Relaxed structures: HfPt8

Films of HfPt8 with (100) faces were cut to different thicknesses. Each has the bulk's composition, and bare surfaces. Indices refer to the conventional cell of the ordered crystal (I4/mmm). On the cubic axes of the simpler crystal in which Hf and Pt aren't told apart, (100) is of the type {110}. The in-plane lattice was held at the bulk's, and all atoms relaxed.

The (100) surface of HfPt8 (I4/mmm), 4.2 Å film, relaxed in r2SCAN:
9
Lattice="3.9617 0 0 0 8.4308 0 0 0 15.818" pbc="T T F"
Pt 0 0 6.636
Pt 0 2.84 6.552
Pt 0 5.59 6.552
Pt 1.981 1.423 7.909
Hf 1.981 4.215 7.909
Pt 1.981 7.007 7.909
Pt 0 0 9.182
Pt 0 2.84 9.266
Pt 0 5.59 9.266

The (100) surface of HfPt8 (I4/mmm), 4.2 Å film, relaxed in PBEsol:
9
Lattice="3.9425 0 0 0 8.3786 0 0 0 15.818" pbc="T T F"
Pt 0 0 6.634
Pt 0 2.814 6.564
Pt 0 5.565 6.564
Pt 1.971 1.405 7.909
Hf 1.971 4.189 7.909
Pt 1.971 6.973 7.909
Pt 0 0 9.184
Pt 0 2.814 9.254
Pt 0 5.565 9.254

The (100) surface of HfPt8 (I4/mmm), 8.4 Å film, relaxed in r2SCAN:
18
Lattice="3.9617 0 0 0 8.4308 0 0 0 20.0075" pbc="T T F"
Pt 0 2.801 6.497
Pt 0 5.63 6.497
Pt 0 0 6.691
Hf 1.981 4.215 7.713
Pt 1.981 1.397 7.972
Pt 1.981 7.034 7.972
Pt 0 2.829 9.213
Pt 0 5.601 9.213
Pt 0 0 9.464
Pt 1.981 4.215 10.544
Pt 1.981 1.386 10.794
Pt 1.981 7.045 10.794
Pt 0 2.819 12.035
Pt 0 5.612 12.035
Hf 0 0 12.295
Pt 1.981 4.215 13.317
Pt 1.981 1.415 13.51
Pt 1.981 7.016 13.51

The (100) surface of HfPt8 (I4/mmm), 8.4 Å film, relaxed in PBEsol:
18
Lattice="3.9425 0 0 0 8.3786 0 0 0 20.0075" pbc="T T F"
Pt 0 2.773 6.532
Pt 0 5.605 6.532
Pt 0 0 6.703
Hf 1.971 4.189 7.74
Pt 1.971 1.39 7.974
Pt 1.971 6.989 7.974
Pt 0 2.812 9.236
Pt 0 5.567 9.236
Pt 0 0 9.446
Pt 1.971 4.189 10.562
Pt 1.971 1.378 10.772
Pt 1.971 7.001 10.772
Pt 0 2.8 12.033
Pt 0 5.579 12.033
Hf 0 0 12.267
Pt 1.971 4.189 13.304
Pt 1.971 1.416 13.475
Pt 1.971 6.963 13.475

The (100) surface of HfPt8 (I4/mmm), 12.6 Å film, relaxed in r2SCAN:
27
Lattice="3.9617 0 0 0 8.4308 0 0 0 24.197" pbc="T T F"
Pt 0 2.825 6.539
Pt 0 5.606 6.539
Pt 0 0 6.622
Hf 1.981 4.215 7.788
Pt 1.981 1.408 7.903
Pt 1.981 7.023 7.903
Pt 0 0 9.344
Pt 0 2.827 9.276
Pt 0 5.604 9.276
Pt 1.981 4.215 10.647
Pt 1.981 1.391 10.731
Pt 1.981 7.04 10.731
Hf 0 0 12.099
Pt 0 2.808 12.099
Pt 0 5.623 12.099
Pt 1.981 1.391 13.466
Pt 1.981 4.215 13.55
Pt 1.981 7.04 13.466
Pt 0 0 14.853
Pt 0 2.827 14.921
Pt 0 5.604 14.921
Pt 1.981 1.408 16.294
Pt 1.981 7.023 16.294
Hf 1.981 4.215 16.409
Pt 0 0 17.575
Pt 0 2.825 17.658
Pt 0 5.606 17.658

The (100) surface of HfPt8 (I4/mmm), 12.6 Å film, relaxed in PBEsol:
27
Lattice="3.9425 0 0 0 8.3786 0 0 0 24.197" pbc="T T F"
Pt 0 2.797 6.579
Pt 0 5.581 6.579
Pt 0 0 6.654
Hf 1.971 4.189 7.816
Pt 1.971 1.397 7.928
Pt 1.971 6.981 7.928
Pt 0 2.81 9.299
Pt 0 5.569 9.299
Pt 0 0 9.356
Pt 1.971 1.385 10.735
Pt 1.971 4.189 10.663
Pt 1.971 6.994 10.735
Hf 0 0 12.099
Pt 0 2.792 12.099
Pt 0 5.587 12.099
Pt 1.971 1.385 13.462
Pt 1.971 4.189 13.534
Pt 1.971 6.994 13.462
Pt 0 0 14.841
Pt 0 2.81 14.898
Pt 0 5.569 14.898
Pt 1.971 1.397 16.269
Pt 1.971 6.981 16.269
Hf 1.971 4.189 16.381
Pt 0 0 17.543
Pt 0 2.797 17.618
Pt 0 5.581 17.618

The (100) surface of HfPt8 (I4/mmm), 16.8 Å film, relaxed in r2SCAN:
36
Lattice="3.9617 0 0 0 8.4308 0 0 0 28.3865" pbc="T T F"
Pt 0 2.818 6.516
Pt 0 5.612 6.516
Pt 0 0 6.641
Hf 1.981 4.215 7.746
Pt 1.981 1.406 7.915
Pt 1.981 7.025 7.915
Pt 0 2.823 9.245
Pt 0 5.608 9.245
Pt 0 0 9.375
Pt 1.981 4.215 10.585
Pt 1.981 1.389 10.756
Pt 1.981 7.042 10.756
Hf 0 0 12.138
Pt 0 2.8 12.053
Pt 0 5.631 12.053
Pt 1.981 4.215 13.446
Pt 1.981 1.383 13.515
Pt 1.981 7.048 13.515
Pt 0 0 14.94
Pt 0 2.832 14.871
Pt 0 5.599 14.871
Hf 1.981 4.215 16.248
Pt 1.981 1.416 16.334
Pt 1.981 7.015 16.334
Pt 0 2.827 17.631
Pt 0 5.604 17.631
Pt 0 0 17.801
Pt 1.981 4.215 19.012
Pt 1.981 1.393 19.142
Pt 1.981 7.038 19.142
Pt 0 2.81 20.471
Pt 0 5.621 20.471
Hf 0 0 20.64
Pt 1.981 4.215 21.745
Pt 1.981 1.397 21.87
Pt 1.981 7.034 21.87

The (100) surface of HfPt8 (I4/mmm), 16.8 Å film, relaxed in PBEsol:
36
Lattice="3.9425 0 0 0 8.3786 0 0 0 28.3865" pbc="T T F"
Pt 0 2.79 6.569
Pt 0 5.588 6.569
Pt 0 0 6.677
Hf 1.971 4.189 7.791
Pt 1.971 1.396 7.946
Pt 1.971 6.983 7.946
Pt 0 2.807 9.285
Pt 0 5.571 9.285
Pt 0 0 9.388
Pt 1.971 4.189 10.625
Pt 1.971 1.383 10.765
Pt 1.971 6.996 10.765
Hf 0 0 12.139
Pt 0 2.784 12.073
Pt 0 5.595 12.073
Pt 1.971 1.377 13.514
Pt 1.971 4.189 13.461
Pt 1.971 7.001 13.514
Pt 0 0 14.925
Pt 0 2.812 14.873
Pt 0 5.567 14.873
Hf 1.971 4.189 16.248
Pt 1.971 1.405 16.314
Pt 1.971 6.973 16.314
Pt 0 2.807 17.622
Pt 0 5.572 17.622
Pt 0 0 17.762
Pt 1.971 4.189 18.998
Pt 1.971 1.382 19.102
Pt 1.971 6.997 19.102
Pt 0 2.793 20.441
Pt 0 5.585 20.441
Hf 0 0 20.596
Pt 1.971 4.189 21.71
Pt 1.971 1.399 21.818
Pt 1.971 6.979 21.818
